Relaxed structures: P63/mmc Ho(10-10) on Cmcm TiSi2(010)

2 cells of Ho(10-10) on 3 of TiSi2(010), with [1-210] along [100]; the film is strained by −2.0% and −3.6% in the plane and +1.7% along its normal. The learned potential PET-MAD placed the film on the substrate, for up to three pairs of terminations. DFT then relaxed up to 6 Å on each side of the interface, with the rest of the substrate held and the rest of the film rigid, and the same atoms of each slab alone.

The interface (Ho16Si24Ti12), relaxed in r2SCAN+rVV10:
52
Lattice="3.5224 0 0 0 10.6902 0 0 0 38.4" pbc="T T F"
Ti 3.519 0.891 7.232
Ti 3.519 4.454 7.232
Ti 3.519 8.017 7.232
Si 1.758 2.673 7.415
Si 1.758 6.236 7.415
Si 1.758 9.8 7.415
Si 1.76 0.889 9.143
Si 1.76 4.453 9.143
Si 1.76 8.016 9.143
Ti 0.001 2.67 9.811
Ti 0.001 6.234 9.811
Ti 0.001 9.797 9.811
Si 0 0.891 11.765
Si 1.761 2.673 11.772
Si 0 4.454 11.765
Si 1.761 6.236 11.772
Si 0 8.018 11.765
Si 1.761 9.799 11.772
Ti 1.761 0.891 13.752
Ti 1.761 4.454 13.752
Ti 1.761 8.018 13.752
Si 0 2.657 14.312
Si 0 6.251 14.312
Si 0 9.799 14.345
Si 0 4.454 15.863
Si 0 0.859 15.951
Si 0 8.049 15.951
Ti 1.762 2.614 16.447
Ti 1.762 6.294 16.448
Ti 1.762 9.799 16.708
Si 1.762 4.454 18.09
Si 0.001 2.799 18.604
Si 0.001 6.108 18.604
Si 0.001 9.8 18.635
Si 1.762 1.098 18.757
Si 1.762 7.808 18.757
Ho 1.763 4.451 20.748
Ho 1.762 9.797 20.802
Ho 0.001 1.681 21.291
Ho 0.001 7.222 21.294
Ho 0.003 4.451 23.601
Ho 0.002 9.795 23.695
Ho 1.763 1.796 24.526
Ho 1.763 7.105 24.527
Ho 1.765 4.451 26.676
Ho 1.765 9.796 26.676
Ho 0.003 1.778 27.815
Ho 0.003 7.123 27.815
Ho 3.519 4.448 29.781
Ho 3.519 9.793 29.781
Ho 1.76 1.779 30.987
Ho 1.76 7.124 30.987

The strained slab of P63/mmc Ho(10-10) alone (Ho16), relaxed in r2SCAN+rVV10:
16
Lattice="3.5224 0 0 0 10.6902 0 0 0 24" pbc="T T F"
Ho 1.765 4.451 6.793
Ho 1.765 9.796 6.793
Ho 0.003 1.778 7.995
Ho 0.003 7.123 7.995
Ho 0.004 4.451 9.813
Ho 0.004 9.796 9.813
Ho 1.765 1.778 10.989
Ho 1.765 7.123 10.989
Ho 1.769 4.451 13.076
Ho 1.769 9.796 13.076
Ho 0.007 1.778 14.215
Ho 0.007 7.123 14.215
Ho 0.001 4.448 16.181
Ho 0.001 9.793 16.181
Ho 1.764 1.779 17.387
Ho 1.764 7.124 17.387

The interface (Ho16Si24Ti12), relaxed in r2SCAN+rVV10:
52
Lattice="3.5224 0 0 0 10.6902 0 0 0 38.4" pbc="T T F"
Si 3.518 0.892 6.937
Si 3.518 4.456 6.937
Si 3.518 8.019 6.937
Si 1.759 2.679 6.953
Si 1.759 6.242 6.953
Si 1.759 9.806 6.953
Ti 1.759 0.892 8.967
Ti 1.759 4.455 8.967
Ti 1.759 8.019 8.967
Si 3.52 2.674 9.454
Si 3.52 6.238 9.454
Si 3.52 9.801 9.454
Si 3.522 0.89 11.072
Si 3.522 4.454 11.072
Si 3.522 8.017 11.072
Ti 1.761 2.673 11.691
Ti 1.761 6.236 11.691
Ti 1.761 9.799 11.691
Si 1.762 4.455 13.638
Si 1.762 0.894 13.678
Si 0.001 2.666 13.676
Si 0.001 6.243 13.676
Si 1.762 8.015 13.678
Si 0.001 9.8 13.699
Ti 0.002 4.455 15.576
Ti 0.002 0.901 15.683
Ti 0.002 8.008 15.683
Si 1.763 2.784 16.366
Si 1.763 6.126 16.366
Si 1.763 9.8 16.381
Si 1.764 0.958 17.881
Si 1.764 7.952 17.881
Ti 0.003 2.868 18.291
Ti 0.003 6.043 18.29
Ti 0.003 9.8 18.493
Si 1.765 4.456 19.435
Ho 1.768 1.621 20.689
Ho 1.768 7.291 20.689
Ho 0.005 4.456 21.696
Ho 0.009 9.801 21.957
Ho 0.012 1.82 23.856
Ho 0.011 7.093 23.855
Ho 1.771 4.457 24.936
Ho 1.772 9.802 24.927
Ho 1.775 1.785 27.003
Ho 1.775 7.13 27.003
Ho 0.014 4.457 28.142
Ho 0.014 9.802 28.142
Ho 0.007 1.782 30.108
Ho 0.007 7.127 30.108
Ho 1.77 4.458 31.314
Ho 1.77 9.803 31.314

The interface (Ho16Si24Ti12), relaxed in r2SCAN+rVV10:
52
Lattice="3.5224 0 0 0 10.6902 0 0 0 38.4" pbc="T T F"
Si 1.762 0.889 6.763
Si 1.762 4.452 6.763
Si 1.762 8.015 6.763
Ti 0 2.671 7.354
Ti 0 6.235 7.354
Ti 0 9.798 7.354
Si 0.002 0.893 9.306
Si 1.763 2.675 9.328
Si 0.002 4.457 9.306
Si 1.763 6.238 9.328
Si 0.002 8.02 9.306
Si 1.763 9.801 9.328
Ti 1.761 0.891 11.323
Ti 1.761 4.454 11.323
Ti 1.761 8.018 11.323
Si 0 2.673 11.895
Si 0 6.236 11.895
Si 0 9.799 11.895
Si 0 0.891 13.472
Si 0 4.454 13.472
Si 0 8.018 13.472
Ti 1.761 6.236 14.023
Ti 1.761 2.664 14.062
Ti 1.761 9.808 14.062
Si 1.762 4.455 16.048
Si 0 6.237 16.034
Si 1.762 8.018 16.048
Si 1.761 0.891 16.114
Si 0 2.67 16.1
Si 0 9.803 16.1
Ti 0.002 4.504 17.961
Ti 0.002 7.969 17.96
Ti 3.521 0.891 18.113
Si 1.759 2.621 18.963
Si 1.759 9.852 18.964
Si 1.754 6.237 19.442
Ho 3.516 3.881 20.814
Ho 3.516 8.591 20.814
Ho 1.755 0.891 21.45
Ho 1.754 6.235 22.381
Ho 1.754 3.462 23.92
Ho 1.753 9.008 23.921
Ho 3.514 0.89 24.937
Ho 3.513 6.235 25.185
Ho 3.518 3.562 27.122
Ho 3.518 8.908 27.122
Ho 1.756 0.89 28.261
Ho 1.756 6.235 28.261
Ho 1.75 3.56 30.227
Ho 1.75 8.905 30.227
Ho 3.513 0.891 31.432
Ho 3.513 6.236 31.432
